Relaxed structures from a DFT study of In on Rh's site at the 1/2⟨110⟩ edge dislocation in Rh (Fm-3m)

They can include metastable forms and reference structures, such as a clean host or a free molecule. Learned potentials proposed many of the starting structures, and made any amorphous part.

The defect in the dipole's cell (InRh743), relaxed in PBEsol with the first 500 atoms held:
744
Lattice="41.6992 0 0 0.0692 26.1953 2.3156 0 0 9.2623" pbc="T T T"
Rh 16.78 1.034 0.742
Rh 36.153 1.019 0.745
Rh 14 1.176 0.719
Rh 38.925 1.153 0.724
Rh 0.006 1.285 0.7
Rh 11.214 1.309 0.691
Rh 2.791 1.379 0.671
Rh 5.601 1.407 0.656
Rh 8.422 1.389 0.664
Rh 30.493 7.317 0.715
Rh 33.156 7.396 0.716
Rh 35.806 7.503 0.72
Rh 38.43 7.634 0.739
Rh 25.084 0.738 0.801
Rh 27.861 0.737 0.801
Rh 22.314 0.795 0.788
Rh 30.628 0.792 0.788
Rh 19.55 0.901 0.766
Rh 33.389 0.894 0.767
Rh 14.578 7.658 0.751
Rh 12.017 7.824 0.811
Rh 41.007 7.792 0.788
Rh 1.848 7.905 0.868
Rh 4.384 7.889 0.949
Rh 9.481 7.899 0.9
Rh 6.939 7.875 0.963
Rh 7.033 3.547 1.344
Rh 12.718 3.399 1.441
Rh 1.308 3.503 1.411
Rh 9.903 3.521 1.391
Rh 4.162 3.551 1.354
Rh 23.738 2.932 1.529
Rh 26.478 2.904 1.532
Rh 29.216 2.93 1.529
Rh 20.998 3.008 1.517
Rh 31.953 3.004 1.519
Rh 18.252 3.119 1.499
Rh 34.696 3.109 1.502
Rh 37.447 3.234 1.481
Rh 15.493 3.253 1.474
Rh 40.213 3.371 1.452
Rh 31.776 9.541 1.483
Rh 34.407 9.638 1.492
Rh 37.022 9.764 1.509
Rh 13.395 9.936 1.548
Rh 39.62 9.91 1.537
Rh 34.248 16.243 1.51
Rh 36.844 16.389 1.54
Rh 0.509 10.043 1.577
Rh 3.093 10.103 1.615
Rh 5.663 10.103 1.632
Rh 8.229 10.099 1.623
Rh 10.809 10.058 1.59
Rh 39.457 16.518 1.558
Rh 0.388 16.619 1.567
Rh 10.941 16.633 1.568
Rh 3.026 16.684 1.574
Rh 5.665 16.708 1.577
Rh 8.304 16.691 1.575
Rh 5.607 5.671 1.94
Rh 2.731 5.662 2.002
Rh 8.459 5.662 1.965
Rh 11.401 5.601 2.108
Rh 16.992 5.339 2.244
Rh 35.967 5.327 2.25
Rh 14.24 5.472 2.208
Rh 38.702 5.452 2.223
Rh 41.498 5.583 2.156
Rh 7.062 25.436 2.25
Rh 22.426 5.138 2.272
Rh 25.132 5.09 2.277
Rh 27.836 5.09 2.277
Rh 30.541 5.136 2.273
Rh 19.714 5.225 2.262
Rh 33.25 5.219 2.264
Rh 33.052 11.78 2.257
Rh 35.662 11.901 2.276
Rh 38.263 12.043 2.299
Rh 12.157 12.201 2.336
Rh 40.862 12.181 2.328
Rh 35.438 18.519 2.309
Rh 38.056 18.652 2.33
Rh 1.667 18.846 2.336
Rh 40.704 18.763 2.335
Rh 4.334 18.893 2.336
Rh 7.002 18.897 2.336
Rh 9.669 18.858 2.336
Rh 34.92 25 2.33
Rh 37.693 25.135 2.309
Rh 15.367 25.154 2.306
Rh 12.598 25.284 2.283
Rh 40.458 25.262 2.287
Rh 1.52 25.368 2.266
Rh 4.286 25.429 2.251
Rh 9.834 25.385 2.261
Rh 1.765 12.274 2.36
Rh 4.365 12.309 2.383
Rh 6.959 12.308 2.386
Rh 9.555 12.281 2.368
Rh 29.353 24.784 2.384
Rh 32.139 24.871 2.355
Rh 15.391 1.105 3.046
Rh 37.538 1.086 3.05
Rh 12.607 1.247 3.021
Rh 40.314 1.221 3.028
Rh 1.398 1.339 3
Rh 4.191 1.401 2.976
Rh 7.014 1.404 2.972
Rh 9.82 1.358 2.991
Rh 29.16 7.291 3.031
Rh 31.826 7.352 3.031
Rh 34.484 7.447 3.033
Rh 15.878 7.583 3.05
Rh 37.122 7.566 3.042
Rh 34.305 14.039 3.05
Rh 26.473 0.73 3.118
Rh 20.932 0.843 3.093
Rh 23.698 0.76 3.112
Rh 29.246 0.758 3.112
Rh 32.009 0.839 3.093
Rh 18.166 0.966 3.069
Rh 34.77 0.955 3.071
Rh 13.291 7.742 3.093
Rh 39.725 7.71 3.074
Rh 0.58 7.864 3.14
Rh 36.904 14.182 3.078
Rh 39.507 14.319 3.099
Rh 0.423 14.427 3.116
Rh 10.9 14.44 3.12
Rh 3.044 14.491 3.131
Rh 5.663 14.512 3.139
Rh 8.281 14.496 3.134
Rh 36.52 20.767 3.131
Rh 39.245 20.887 3.111
Rh 0.26 20.987 3.099
Rh 11.084 21.003 3.098
Rh 2.967 21.057 3.092
Rh 5.671 21.086 3.089
Rh 8.376 21.067 3.091
Rh 3.115 7.908 3.229
Rh 10.748 7.88 3.169
Rh 33.753 20.635 3.176
Rh 5.66 7.875 3.282
Rh 8.213 7.888 3.255
Rh 2.727 3.541 3.696
Rh 5.598 3.55 3.658
Rh 8.47 3.543 3.677
Rh 11.318 3.47 3.736
Rh 25.108 2.911 3.847
Rh 27.847 2.91 3.847
Rh 22.369 2.965 3.84
Rh 30.584 2.962 3.841
Rh 19.627 3.06 3.824
Rh 33.324 3.054 3.827
Rh 16.875 3.184 3.803
Rh 36.07 3.17 3.808
Rh 14.108 3.325 3.774
Rh 38.828 3.302 3.783
Rh 41.604 3.441 3.75
Rh 33.093 9.586 3.803
Rh 35.717 9.698 3.815
Rh 38.323 9.835 3.837
Rh 35.545 16.317 3.842
Rh 1.567 23.199 3.843
Rh 9.782 23.215 3.841
Rh 4.304 23.256 3.836
Rh 7.043 23.263 3.835
Rh 12.102 10.006 3.884
Rh 40.914 9.983 3.872
Rh 1.802 10.084 3.913
Rh 4.38 10.106 3.942
Rh 6.945 10.101 3.946
Rh 9.517 10.087 3.924
Rh 38.149 16.457 3.866
Rh 40.77 16.573 3.879
Rh 1.706 16.656 3.886
Rh 4.346 16.701 3.892
Rh 6.985 16.704 3.892
Rh 9.623 16.667 3.887
Rh 32.239 22.713 3.938
Rh 35.018 22.852 3.903
Rh 37.778 22.985 3.877
Rh 12.524 23.124 3.856
Rh 40.526 23.104 3.858
Rh 9.921 5.642 4.338
Rh 4.181 5.672 4.271
Rh 7.027 5.668 4.258
Rh 1.252 5.631 4.398
Rh 15.623 5.404 4.545
Rh 12.839 5.542 4.488
Rh 40.089 5.519 4.515
Rh 23.779 5.109 4.591
Rh 26.484 5.084 4.593
Rh 29.188 5.107 4.591
Rh 21.071 5.178 4.583
Rh 31.895 5.173 4.585
Rh 18.355 5.279 4.57
Rh 34.607 5.27 4.573
Rh 37.33 5.388 4.554
Rh 34.359 11.836 4.581
Rh 36.964 11.971 4.602
Rh 39.562 12.115 4.629
Rh 34.145 18.441 4.602
Rh 36.742 18.589 4.638
Rh 39.378 18.711 4.65
Rh 16.755 25.083 4.633
Rh 36.308 25.068 4.635
Rh 13.981 25.221 4.61
Rh 39.076 25.2 4.614
Rh 0.14 25.319 4.592
Rh 11.216 25.34 4.587
Rh 2.901 25.405 4.573
Rh 5.673 25.44 4.565
Rh 8.449 25.417 4.569
Rh 0.464 12.235 4.659
Rh 10.856 12.248 4.668
Rh 3.066 12.298 4.689
Rh 5.662 12.311 4.703
Rh 8.256 12.3 4.695
Rh 0.334 18.808 4.651
Rh 11.001 18.823 4.651
Rh 3 18.874 4.652
Rh 5.669 18.9 4.652
Rh 8.336 18.883 4.652
Rh 30.748 24.82 4.686
Rh 33.53 24.933 4.658
Rh 0.006 1.285 5.331
Rh 11.214 1.309 5.322
Rh 2.791 1.379 5.302
Rh 5.601 1.407 5.287
Rh 8.422 1.389 5.295
Rh 30.493 7.317 5.347
Rh 33.156 7.396 5.347
Rh 25.084 0.738 5.432
Rh 27.861 0.737 5.432
Rh 22.314 0.795 5.419
Rh 30.628 0.792 5.419
Rh 19.55 0.901 5.397
Rh 33.389 0.894 5.398
Rh 16.78 1.034 5.373
Rh 36.153 1.019 5.376
Rh 14 1.176 5.35
Rh 38.925 1.153 5.355
Rh 35.806 7.503 5.351
Rh 38.43 7.634 5.37
Rh 14.578 7.658 5.382
Rh 12.017 7.824 5.443
Rh 41.007 7.792 5.419
Rh 35.604 14.11 5.38
Rh 38.204 14.253 5.405
Rh 40.813 14.378 5.423
Rh 1.733 14.465 5.44
Rh 9.59 14.474 5.443
Rh 37.885 20.829 5.435
Rh 40.603 20.94 5.42
Rh 1.614 21.026 5.41
Rh 9.729 21.04 5.409
Rh 12.44 20.958 5.419
Rh 4.32 21.077 5.406
Rh 7.023 21.083 5.405
Rh 1.848 7.905 5.5
Rh 9.481 7.899 5.531
Rh 4.354 14.506 5.452
Rh 6.972 14.509 5.454
Rh 35.145 20.702 5.464
Rh 4.384 7.889 5.58
Rh 6.939 7.875 5.594
Rh 1.308 3.503 6.042
Rh 7.033 3.547 5.975
Rh 9.903 3.521 6.022
Rh 4.162 3.551 5.985
Rh 20.998 3.008 6.148
Rh 18.252 3.119 6.13
Rh 34.696 3.109 6.133
Rh 37.447 3.234 6.112
Rh 15.493 3.252 6.105
Rh 12.718 3.399 6.072
Rh 40.213 3.371 6.083
Rh 31.776 9.541 6.114
Rh 34.407 9.638 6.123
Rh 37.022 9.764 6.14
Rh 34.248 16.243 6.141
Rh 5.673 23.266 6.15
Rh 23.738 2.932 6.16
Rh 26.478 2.904 6.163
Rh 29.216 2.93 6.161
Rh 31.953 3.004 6.15
Rh 13.395 9.936 6.179
Rh 39.62 9.91 6.169
Rh 0.509 10.043 6.208
Rh 3.093 10.103 6.246
Rh 10.809 10.058 6.221
Rh 36.844 16.389 6.171
Rh 39.457 16.518 6.189
Rh 0.388 16.619 6.198
Rh 10.941 16.633 6.199
Rh 3.026 16.684 6.205
Rh 5.665 16.708 6.208
Rh 8.304 16.691 6.206
Rh 33.633 22.782 6.235
Rh 36.4 22.92 6.205
Rh 39.153 23.047 6.183
Rh 13.897 23.066 6.181
Rh 0.198 23.155 6.166
Rh 2.935 23.233 6.154
Rh 8.413 23.245 6.153
Rh 11.152 23.174 6.163
Rh 5.663 10.103 6.263
Rh 8.229 10.099 6.254
Rh 2.731 5.662 6.633
Rh 5.607 5.671 6.571
Rh 8.459 5.662 6.597
Rh 11.401 5.601 6.739
Rh 14.24 5.472 6.839
Rh 41.498 5.583 6.787
Rh 22.426 5.138 6.903
Rh 25.132 5.09 6.908
Rh 27.836 5.09 6.908
Rh 30.541 5.136 6.904
Rh 19.714 5.225 6.893
Rh 33.25 5.219 6.895
Rh 16.992 5.339 6.875
Rh 35.967 5.327 6.881
Rh 38.702 5.452 6.854
Rh 33.052 11.78 6.888
Rh 35.662 11.901 6.907
Rh 38.263 12.043 6.93
Rh 35.438 18.519 6.94
Rh 37.693 25.135 6.94
Rh 15.367 25.154 6.937
Rh 12.598 25.284 6.914
Rh 40.458 25.262 6.919
Rh 1.52 25.368 6.897
Rh 4.286 25.429 6.883
Rh 7.062 25.436 6.881
Rh 9.834 25.385 6.892
Rh 12.157 12.201 6.967
Rh 40.862 12.181 6.959
Rh 1.765 12.274 6.991
Rh 4.365 12.309 7.014
Rh 6.959 12.308 7.017
Rh 9.555 12.281 6.999
Rh 38.056 18.652 6.961
Rh 1.667 18.846 6.967
Rh 40.704 18.763 6.967
Rh 4.334 18.893 6.967
Rh 7.002 18.897 6.967
Rh 9.669 18.858 6.967
Rh 29.353 24.784 7.015
Rh 32.139 24.871 6.986
Rh 34.92 25 6.961
Rh 1.398 1.339 7.631
Rh 4.191 1.401 7.607
Rh 7.014 1.404 7.603
Rh 9.82 1.358 7.622
Rh 26.473 0.73 7.749
Rh 20.932 0.843 7.724
Rh 23.698 0.76 7.743
Rh 29.246 0.758 7.742
Rh 32.009 0.839 7.724
Rh 18.166 0.966 7.7
Rh 34.77 0.955 7.702
Rh 15.391 1.105 7.677
Rh 37.538 1.086 7.681
Rh 12.607 1.247 7.652
Rh 40.314 1.221 7.659
Rh 29.16 7.291 7.662
Rh 31.826 7.352 7.662
Rh 34.484 7.447 7.663
Rh 15.878 7.583 7.681
Rh 37.122 7.566 7.673
Rh 13.291 7.742 7.723
Rh 39.725 7.71 7.705
Rh 34.305 14.039 7.682
Rh 36.904 14.182 7.709
Rh 39.507 14.319 7.73
Rh 0.423 14.427 7.747
Rh 39.245 20.887 7.742
Rh 0.26 20.987 7.73
Rh 11.084 21.003 7.729
Rh 2.967 21.057 7.723
Rh 5.671 21.086 7.721
Rh 8.376 21.067 7.722
Rh 0.58 7.864 7.771
Rh 10.748 7.88 7.8
Rh 10.9 14.44 7.751
Rh 3.044 14.491 7.762
Rh 5.663 14.512 7.77
Rh 8.281 14.496 7.765
Rh 33.753 20.635 7.808
Rh 36.52 20.767 7.763
Rh 3.115 7.909 7.86
Rh 5.66 7.875 7.913
Rh 8.213 7.888 7.885
Rh 2.727 3.541 8.327
Rh 5.598 3.55 8.288
Rh 8.47 3.543 8.308
Rh 16.874 3.183 8.434
Rh 36.07 3.17 8.439
Rh 14.108 3.325 8.405
Rh 38.828 3.302 8.414
Rh 41.604 3.441 8.381
Rh 11.318 3.469 8.366
Rh 33.093 9.586 8.434
Rh 35.717 9.698 8.446
Rh 25.108 2.911 8.478
Rh 27.847 2.91 8.478
Rh 22.369 2.965 8.471
Rh 30.584 2.962 8.472
Rh 19.627 3.06 8.455
Rh 33.324 3.054 8.457
Rh 38.323 9.835 8.468
Rh 12.102 10.006 8.515
Rh 40.914 9.983 8.503
Rh 1.802 10.084 8.544
Rh 35.545 16.317 8.473
Rh 38.149 16.457 8.497
Rh 40.77 16.573 8.51
Rh 1.706 16.656 8.517
Rh 4.346 16.701 8.523
Rh 6.985 16.704 8.523
Rh 9.623 16.667 8.518
Rh 35.018 22.852 8.534
Rh 37.778 22.985 8.508
Rh 12.524 23.124 8.487
Rh 40.526 23.104 8.489
Rh 1.567 23.199 8.474
Rh 9.782 23.215 8.472
Rh 4.304 23.256 8.467
Rh 7.043 23.263 8.466
Rh 4.38 10.106 8.573
Rh 6.945 10.101 8.577
Rh 9.517 10.087 8.555
Rh 32.239 22.713 8.569
Rh 4.181 5.672 8.902
Rh 7.027 5.668 8.889
Rh 1.251 5.631 9.029
Rh 9.921 5.642 8.969
Rh 12.839 5.542 9.119
Rh 40.089 5.519 9.145
Rh 23.779 5.109 9.221
Rh 26.484 5.084 9.224
Rh 29.188 5.107 9.222
Rh 21.071 5.178 9.214
Rh 31.895 5.173 9.216
Rh 18.355 5.279 9.201
Rh 34.607 5.27 9.204
Rh 15.623 5.404 9.176
Rh 37.33 5.388 9.185
Rh 34.359 11.836 9.212
Rh 36.964 11.971 9.233
Rh 34.145 18.441 9.233
Rh 13.981 25.221 9.241
Rh 39.076 25.2 9.245
Rh 0.14 25.319 9.223
Rh 11.216 25.34 9.218
Rh 2.901 25.405 9.204
Rh 5.673 25.44 9.196
Rh 8.449 25.417 9.2
Rh 39.562 12.115 9.259
Rh 0.464 12.235 9.29
Rh 10.856 12.248 9.299
Rh 3.066 12.298 9.32
Rh 5.662 12.311 9.334
Rh 8.256 12.3 9.326
Rh 36.742 18.589 9.269
Rh 39.378 18.711 9.28
Rh 0.334 18.808 9.282
Rh 11.001 18.823 9.282
Rh 3 18.874 9.282
Rh 5.669 18.9 9.283
Rh 8.336 18.883 9.282
Rh 30.748 24.82 9.317
Rh 33.53 24.933 9.288
Rh 16.755 25.083 9.264
Rh 36.308 25.068 9.266
Rh 35.604 14.11 10.011
Rh 38.204 14.253 10.035
Rh 1.614 21.026 10.041
Rh 9.729 21.04 10.04
Rh 12.44 20.958 10.05
Rh 4.32 21.078 10.036
Rh 7.023 21.083 10.036
Rh 40.813 14.378 10.054
Rh 1.733 14.465 10.071
Rh 4.354 14.506 10.083
Rh 6.972 14.509 10.085
Rh 9.59 14.474 10.074
Rh 35.145 20.702 10.095
Rh 37.885 20.829 10.066
Rh 40.603 20.94 10.051
Rh 36.4 22.92 10.836
Rh 39.153 23.047 10.813
Rh 13.897 23.066 10.812
Rh 0.198 23.155 10.796
Rh 2.935 23.233 10.785
Rh 8.413 23.245 10.784
Rh 11.152 23.174 10.794
Rh 5.673 23.266 10.781
Rh 33.633 22.782 10.866
Rh 22.492 7.317 0.716
Rh 25.159 7.274 0.715
Rh 27.826 7.275 0.715
Rh 19.831 7.4 0.718
Rh 17.188 7.515 0.725
Rh 29.083 16.067 1.434
Rh 21.222 9.539 1.485
Rh 23.861 9.478 1.478
Rh 26.499 9.462 1.474
Rh 29.138 9.481 1.477
Rh 18.596 9.647 1.496
Rh 15.986 9.781 1.515
Rh 21.339 16.124 1.503
Rh 23.952 16.074 1.466
Rh 31.663 16.115 1.468
Rh 18.765 16.251 1.509
Rh 16.17 16.405 1.54
Rh 13.564 16.535 1.556
Rh 22.69 18.28 2.143
Rh 25.237 18.301 2.084
Rh 27.793 18.289 2.093
Rh 25.194 11.664 2.229
Rh 27.813 11.662 2.229
Rh 30.433 11.698 2.241
Rh 30.331 18.263 2.17
Rh 20.145 18.374 2.231
Rh 22.575 11.682 2.253
Rh 19.958 11.786 2.258
Rh 17.349 11.912 2.277
Rh 14.752 12.063 2.304
Rh 32.868 18.359 2.255
Rh 17.582 18.53 2.301
Rh 14.97 18.67 2.326
Rh 12.328 18.78 2.334
Rh 18.145 25.014 2.33
Rh 23.723 24.792 2.385
Rh 26.546 24.77 2.398
Rh 20.931 24.877 2.358
Rh 23.825 7.29 3.032
Rh 26.492 7.269 3.03
Rh 21.16 7.354 3.032
Rh 18.507 7.455 3.035
Rh 21.308 13.929 3.023
Rh 23.912 13.872 2.997
Rh 26.507 13.861 2.977
Rh 29.103 13.869 2.989
Rh 31.705 13.924 3.018
Rh 18.707 14.044 3.046
Rh 16.113 14.196 3.077
Rh 13.512 14.337 3.1
Rh 16.528 20.784 3.134
Rh 13.798 20.906 3.111
Rh 19.304 20.647 3.193
Rh 22.22 20.539 3.336
Rh 30.873 20.531 3.306
Rh 25.127 20.511 3.417
Rh 27.958 20.5 3.417
Rh 25.24 16.074 3.735
Rh 27.8 16.067 3.736
Rh 22.541 9.509 3.795
Rh 25.181 9.466 3.79
Rh 27.819 9.466 3.79
Rh 30.458 9.506 3.795
Rh 19.908 9.59 3.804
Rh 17.288 9.71 3.82
Rh 14.689 9.857 3.845
Rh 22.65 16.092 3.758
Rh 30.371 16.08 3.764
Rh 20.046 16.179 3.798
Rh 32.956 16.172 3.805
Rh 17.466 16.328 3.839
Rh 14.871 16.473 3.863
Rh 12.253 16.589 3.878
Rh 20.829 22.716 3.945
Rh 18.039 22.864 3.906
Rh 15.275 23.004 3.877
Rh 23.675 22.639 4.001
Rh 26.547 22.628 4.027
Rh 29.411 22.626 3.994
Rh 23.957 18.298 4.423
Rh 26.514 18.3 4.395
Rh 29.063 18.267 4.443
Rh 26.505 11.658 4.541
Rh 29.123 11.675 4.549
Rh 21.412 18.3 4.498
Rh 31.597 18.294 4.53
Rh 21.264 11.736 4.568
Rh 23.887 11.676 4.554
Rh 31.744 11.733 4.564
Rh 18.649 11.844 4.58
Rh 16.049 11.986 4.605
Rh 13.454 12.137 4.635
Rh 18.87 18.447 4.591
Rh 16.282 18.604 4.632
Rh 13.652 18.729 4.647
Rh 22.326 24.825 4.688
Rh 25.131 24.774 4.709
Rh 27.955 24.77 4.708
Rh 19.539 24.94 4.658
Rh 22.492 7.318 5.346
Rh 25.159 7.274 5.346
Rh 27.826 7.275 5.346
Rh 19.83 7.4 5.348
Rh 22.611 13.899 5.323
Rh 25.213 13.864 5.298
Rh 27.805 13.862 5.297
Rh 30.404 13.889 5.318
Rh 20.004 13.977 5.349
Rh 33.006 13.975 5.35
Rh 17.188 7.516 5.356
Rh 17.409 14.12 5.379
Rh 14.813 14.27 5.405
Rh 12.206 14.394 5.425
Rh 15.16 20.848 5.436
Rh 32.338 20.574 5.541
Rh 17.908 20.714 5.471
Rh 20.749 20.577 5.569
Rh 23.702 20.537 5.702
Rh 26.539 20.504 5.741
Rh 29.4 20.506 5.694
Rh 23.956 16.089 6.019
Rh 26.512 16.071 6.044
Rh 21.224 9.538 6.115
Rh 23.86 9.476 6.107
Rh 26.499 9.463 6.106
Rh 29.139 9.481 6.108
Rh 18.596 9.648 6.127
Rh 15.986 9.78 6.146
Rh 21.344 16.13 6.055
Rh 29.084 16.066 6.059
Rh 31.664 16.115 6.1
Rh 18.767 16.246 6.132
Rh 16.171 16.403 6.165
Rh 13.564 16.535 6.187
Rh 19.431 22.785 6.238
Rh 16.656 22.935 6.206
Rh 25.116 22.637 6.336
Rh 27.978 22.622 6.332
Rh 22.241 22.665 6.286
Rh 30.834 22.656 6.278
Rh 22.682 18.345 6.742
Rh 25.23 18.296 6.723
Rh 27.792 18.285 6.726
Rh 30.331 18.263 6.8
Rh 25.202 11.647 6.857
Rh 22.575 11.693 6.871
Rh 27.816 11.662 6.86
Rh 30.434 11.698 6.872
Rh 19.95 11.768 6.885
Rh 17.346 11.913 6.908
Rh 14.752 12.062 6.935
Rh 20.146 18.35 6.876
Rh 32.867 18.36 6.886
Rh 17.581 18.528 6.931
Rh 14.97 18.67 6.956
Rh 12.328 18.78 6.965
Rh 23.725 24.792 7.017
Rh 26.545 24.769 7.027
Rh 20.932 24.876 6.988
Rh 18.147 25.01 6.96
Rh 23.928 13.834 7.609
Rh 21.292 13.887 7.637
Rh 26.511 13.861 7.609
Rh 29.106 13.867 7.619
Rh 31.706 13.925 7.65
Rh 23.825 7.29 7.662
Rh 26.493 7.268 7.661
Rh 21.16 7.354 7.663
Rh 18.506 7.453 7.666
Rh 18.706 14.045 7.679
Rh 16.111 14.195 7.707
Rh 13.511 14.338 7.732
Rh 13.799 20.906 7.742
Rh 19.311 20.64 7.822
Rh 16.529 20.783 7.766
Rh 30.873 20.531 7.937
Rh 25.132 20.522 8.044
Rh 27.961 20.5 8.046
Rh 22.243 20.556 7.977
Rh 22.541 9.506 8.427
Rh 25.18 9.463 8.423
Rh 27.819 9.466 8.422
Rh 30.458 9.506 8.427
Rh 19.907 9.585 8.437
In 22.648 16.094 8.389
Rh 25.262 16.08 8.364
Rh 27.81 16.066 8.367
Rh 30.367 16.081 8.394
Rh 20.023 16.183 8.436
Rh 32.955 16.172 8.436
Rh 17.288 9.71 8.451
Rh 14.689 9.857 8.477
Rh 17.456 16.329 8.47
Rh 14.874 16.473 8.494
Rh 12.254 16.589 8.509
Rh 18.04 22.862 8.535
Rh 15.275 23.004 8.508
Rh 23.681 22.646 8.635
Rh 29.411 22.627 8.625
Rh 20.826 22.72 8.572
Rh 26.549 22.63 8.658
Rh 26.52 18.301 9.026
Rh 29.067 18.27 9.075
Rh 23.97 18.356 9.058
Rh 21.264 11.728 9.197
Rh 23.886 11.67 9.182
Rh 26.503 11.66 9.174
Rh 29.122 11.675 9.181
Rh 31.744 11.733 9.195
Rh 18.652 11.844 9.213
Rh 16.05 11.986 9.237
Rh 31.598 18.293 9.162
Rh 18.86 18.44 9.22
Rh 21.405 18.363 9.154
Rh 13.454 12.136 9.266
Rh 16.277 18.606 9.265
Rh 13.651 18.728 9.277
Rh 22.326 24.826 9.32
Rh 25.134 24.775 9.342
Rh 27.956 24.771 9.34
Rh 19.538 24.941 9.289
Rh 25.205 13.871 9.924
Rh 27.804 13.863 9.926
Rh 30.404 13.889 9.95
Rh 22.608 13.847 9.981
Rh 20.012 13.985 9.976
Rh 33.006 13.975 9.981
Rh 17.41 14.121 10.009
Rh 14.813 14.27 10.037
Rh 12.206 14.394 10.057
Rh 17.91 20.716 10.103
Rh 15.16 20.848 10.068
Rh 20.735 20.61 10.207
Rh 32.336 20.574 10.173
Rh 29.399 20.506 10.326
Rh 23.688 20.54 10.356
Rh 26.538 20.506 10.372
Rh 26.511 16.075 10.681
Rh 16.655 22.936 10.837
Rh 22.241 22.669 10.92
Rh 30.834 22.656 10.91
Rh 19.429 22.792 10.871
Rh 25.119 22.636 10.97
Rh 27.977 22.623 10.965
